Relaxed structures: InGaS2Se

A uniaxial stress strained InGaS2Se along [010]. Positive strain is tensile. Indices refer to the conventional cell of the ordered crystal (Cmc21). The atoms and the rest of the lattice relaxed, so that the only stress is the imposed one.

InGaS2Se (Cmc21), relaxed in r2SCAN+rVV10 (our DFT code):
{"group": "Cmc2_1", "cell": {"a": 3.847, "b": 19.517, "c": 6.215}, "sites": [["Ga", "4a", 0, 0.3827, 0.5515], ["In", "4a", 0, 0.1689, 0.4986], ["S", "4a", 0, 0.2794, 0.7382], ["S", "4a", 0, 0.3915, 0.1933], ["Se", "4a", 0, 0.0609, 0.2082]]}

InGaS2Se (Cmc21), relaxed in HSE06+D3(BJ) (our DFT code):
{"group": "Cmc2_1", "cell": {"a": 3.822, "b": 19.044, "c": 6.161}, "sites": [["Ga", "4a", 0, 0.3847, 0.9486], ["In", "4a", 0, 0.1678, 0.0015], ["S", "4a", 0, 0.2794, 0.761], ["S", "4a", 0, 0.3936, 0.3084], ["Se", "4a", 0, 0.0578, 0.2906]]}

InGaS2Se (Cmc21), -0.75% uniaxial strain along [010], relaxed in r2SCAN+D3(BJ) (our DFT code):
{"group": "Cmc2_1", "cell": {"a": 3.851, "b": 19.387, "c": 6.215}, "sites": [["Ga", "4a", 0, 0.3831, 0.9486], ["In", "4a", 0, 0.1685, 0.0014], ["S", "4a", 0, 0.2794, 0.7615], ["S", "4a", 0, 0.3918, 0.3064], ["Se", "4a", 0, 0.0603, 0.2923]]}

InGaS2Se (Cmc21), -0.75% uniaxial strain along [010], relaxed in rVV10 (our DFT code):
{"group": "Cmc2_1", "cell": {"a": 3.94, "b": 19.377, "c": 6.325}, "sites": [["Ga", "4a", 0, 0.3851, 0.9501], ["In", "4a", 0, 0.1675, 0.999], ["S", "4a", 0, 0.2798, 0.7616], ["S", "4a", 0, 0.3951, 0.3077], ["Se", "4a", 0, 0.0572, 0.2917]]}

InGaS2Se (Cmc21), -0.75% uniaxial strain along [010], relaxed in r2SCAN+rVV10 (our DFT code):
{"group": "Cmc2_1", "cell": {"a": 3.853, "b": 19.372, "c": 6.219}, "sites": [["Ga", "4a", 0, 0.3832, 0.9487], ["In", "4a", 0, 0.1684, 0.0014], ["S", "4a", 0, 0.2793, 0.7614], ["S", "4a", 0, 0.3921, 0.3066], ["Se", "4a", 0, 0.0601, 0.2921]]}

InGaS2Se (Cmc21), -0.75% uniaxial strain along [010], relaxed in HSE06+D3(BJ) (our DFT code):
{"group": "Cmc2_1", "cell": {"a": 3.828, "b": 18.905, "c": 6.165}, "sites": [["Ga", "4a", 0, 0.3851, 0.5512], ["In", "4a", 0, 0.1674, 0.4985], ["S", "4a", 0, 0.2793, 0.7396], ["S", "4a", 0, 0.3941, 0.1917], ["Se", "4a", 0, 0.0571, 0.2088]]}

InGaS2Se (Cmc21), -0.75% uniaxial strain along [010], relaxed in LDA (CP2K):
{"group": "Cmc2_1", "cell": {"a": 3.827, "b": 18.961, "c": 6.164}, "sites": [["Ga", "4a", 0, 0.3843, 0.9496], ["In", "4a", 0, 0.1673, 0.0007], ["S", "4a", 0, 0.2794, 0.7591], ["S", "4a", 0, 0.3955, 0.3092], ["Se", "4a", 0, 0.0572, 0.2915]]}

InGaS2Se (Cmc21), -1.5% uniaxial strain along [010], relaxed in r2SCAN+D3(BJ) (our DFT code):
{"group": "Cmc2_1", "cell": {"a": 3.856, "b": 19.24, "c": 6.218}, "sites": [["Ga", "4a", 0, 0.3836, 0.5512], ["In", "4a", 0, 0.1681, 0.4986], ["S", "4a", 0, 0.2793, 0.739], ["S", "4a", 0, 0.3925, 0.1937], ["Se", "4a", 0, 0.0595, 0.2074]]}

InGaS2Se (Cmc21), -1.5% uniaxial strain along [010], relaxed in rVV10 (our DFT code):
{"group": "Cmc2_1", "cell": {"a": 3.948, "b": 19.23, "c": 6.33}, "sites": [["Ga", "4a", 0, 0.3854, 0.5497], ["In", "4a", 0, 0.167, 0.501], ["S", "4a", 0, 0.2797, 0.739], ["S", "4a", 0, 0.3957, 0.1924], ["Se", "4a", 0, 0.0565, 0.2078]]}

InGaS2Se (Cmc21), -1.5% uniaxial strain along [010], relaxed in r2SCAN+rVV10 (our DFT code):
{"group": "Cmc2_1", "cell": {"a": 3.858, "b": 19.225, "c": 6.222}, "sites": [["Ga", "4a", 0, 0.3837, 0.9489], ["In", "4a", 0, 0.1679, 0.0014], ["S", "4a", 0, 0.2793, 0.7608], ["S", "4a", 0, 0.3928, 0.3065], ["Se", "4a", 0, 0.0593, 0.2925]]}

InGaS2Se (Cmc21), -1.5% uniaxial strain along [010], relaxed in HSE06+D3(BJ) (our DFT code):
{"group": "Cmc2_1", "cell": {"a": 3.834, "b": 18.762, "c": 6.169}, "sites": [["Ga", "4a", 0, 0.3855, 0.949], ["In", "4a", 0, 0.167, 0.0015], ["S", "4a", 0, 0.2792, 0.7597], ["S", "4a", 0, 0.3947, 0.3082], ["Se", "4a", 0, 0.0564, 0.2917]]}

InGaS2Se (Cmc21), -1.5% uniaxial strain along [010], relaxed in LDA (CP2K):
{"group": "Cmc2_1", "cell": {"a": 3.833, "b": 18.818, "c": 6.168}, "sites": [["Ga", "4a", 0, 0.3847, 0.9498], ["In", "4a", 0, 0.1669, 0.0007], ["S", "4a", 0, 0.2793, 0.7585], ["S", "4a", 0, 0.3961, 0.3091], ["Se", "4a", 0, 0.0564, 0.292]]}

InGaS2Se (Cmc21), -2.25% uniaxial strain along [010], relaxed in r2SCAN+D3(BJ) (our DFT code):
{"group": "Cmc2_1", "cell": {"a": 3.862, "b": 19.094, "c": 6.222}, "sites": [["Ga", "4a", 0, 0.384, 0.5511], ["In", "4a", 0, 0.1676, 0.4986], ["S", "4a", 0, 0.2793, 0.7396], ["S", "4a", 0, 0.3931, 0.1937], ["Se", "4a", 0, 0.0587, 0.2069]]}

InGaS2Se (Cmc21), -2.25% uniaxial strain along [010], relaxed in rVV10 (our DFT code):
{"group": "Cmc2_1", "cell": {"a": 3.956, "b": 19.084, "c": 6.335}, "sites": [["Ga", "4a", 0, 0.3857, 0.5495], ["In", "4a", 0, 0.1666, 0.501], ["S", "4a", 0, 0.2796, 0.7397], ["S", "4a", 0, 0.3962, 0.1925], ["Se", "4a", 0, 0.0559, 0.2072]]}

InGaS2Se (Cmc21), -2.25% uniaxial strain along [010], relaxed in r2SCAN+rVV10 (our DFT code):
{"group": "Cmc2_1", "cell": {"a": 3.865, "b": 19.079, "c": 6.226}, "sites": [["Ga", "4a", 0, 0.3841, 0.9491], ["In", "4a", 0, 0.1675, 0.0014], ["S", "4a", 0, 0.2792, 0.7603], ["S", "4a", 0, 0.3934, 0.3065], ["Se", "4a", 0, 0.0585, 0.293]]}

InGaS2Se (Cmc21), -2.25% uniaxial strain along [010], relaxed in HSE06+D3(BJ) (our DFT code):
{"group": "Cmc2_1", "cell": {"a": 3.842, "b": 18.619, "c": 6.173}, "sites": [["Ga", "4a", 0, 0.3858, 0.5508], ["In", "4a", 0, 0.1665, 0.4985], ["S", "4a", 0, 0.279, 0.7411], ["S", "4a", 0, 0.3952, 0.1919], ["Se", "4a", 0, 0.0558, 0.2077]]}

InGaS2Se (Cmc21), -2.25% uniaxial strain along [010], relaxed in LDA (CP2K):
{"group": "Cmc2_1", "cell": {"a": 3.84, "b": 18.675, "c": 6.172}, "sites": [["Ga", "4a", 0, 0.3851, 0.9499], ["In", "4a", 0, 0.1664, 0.0008], ["S", "4a", 0, 0.2792, 0.7577], ["S", "4a", 0, 0.3967, 0.309], ["Se", "4a", 0, 0.0557, 0.2927]]}

InGaS2Se (Cmc21), -2.25% uniaxial strain along [010], other dimensions held, relaxed in r2SCAN+D3(BJ) (our DFT code):
{"group": "Cmc2_1", "cell": {"a": 3.846, "b": 19.094, "c": 6.212}, "sites": [["Ga", "4a", 0, 0.3843, 0.9488], ["In", "4a", 0, 0.1676, 0.0016], ["S", "4a", 0, 0.2793, 0.7609], ["S", "4a", 0, 0.3933, 0.3064], ["Se", "4a", 0, 0.0583, 0.2925]]}

InGaS2Se (Cmc21), -2.25% uniaxial strain along [010], other dimensions held, relaxed in rVV10 (our DFT code):
{"group": "Cmc2_1", "cell": {"a": 3.933, "b": 19.084, "c": 6.321}, "sites": [["Ga", "4a", 0, 0.386, 0.9503], ["In", "4a", 0, 0.1666, 0.9993], ["S", "4a", 0, 0.2796, 0.7608], ["S", "4a", 0, 0.3965, 0.3076], ["Se", "4a", 0, 0.0554, 0.2921]]}

InGaS2Se (Cmc21), -2.25% uniaxial strain along [010], other dimensions held, relaxed in r2SCAN+rVV10 (our DFT code):
{"group": "Cmc2_1", "cell": {"a": 3.847, "b": 19.079, "c": 6.215}, "sites": [["Ga", "4a", 0, 0.3844, 0.9489], ["In", "4a", 0, 0.1675, 0.0016], ["S", "4a", 0, 0.2793, 0.7608], ["S", "4a", 0, 0.3937, 0.3065], ["Se", "4a", 0, 0.0581, 0.2923]]}

InGaS2Se (Cmc21), -2.25% uniaxial strain along [010], other dimensions held, relaxed in HSE06+D3(BJ) (our DFT code):
{"group": "Cmc2_1", "cell": {"a": 3.822, "b": 18.619, "c": 6.161}, "sites": [["Ga", "4a", 0, 0.386, 0.551], ["In", "4a", 0, 0.1665, 0.4982], ["S", "4a", 0, 0.2791, 0.7405], ["S", "4a", 0, 0.3956, 0.1918], ["Se", "4a", 0, 0.0553, 0.2084]]}

InGaS2Se (Cmc21), -2.25% uniaxial strain along [010], other dimensions held, relaxed in LDA (CP2K):
{"group": "Cmc2_1", "cell": {"a": 3.821, "b": 18.675, "c": 6.161}, "sites": [["Ga", "4a", 0, 0.3853, 0.9498], ["In", "4a", 0, 0.1664, 0.001], ["S", "4a", 0, 0.2792, 0.7582], ["S", "4a", 0, 0.3971, 0.3091], ["Se", "4a", 0, 0.0553, 0.2921]]}
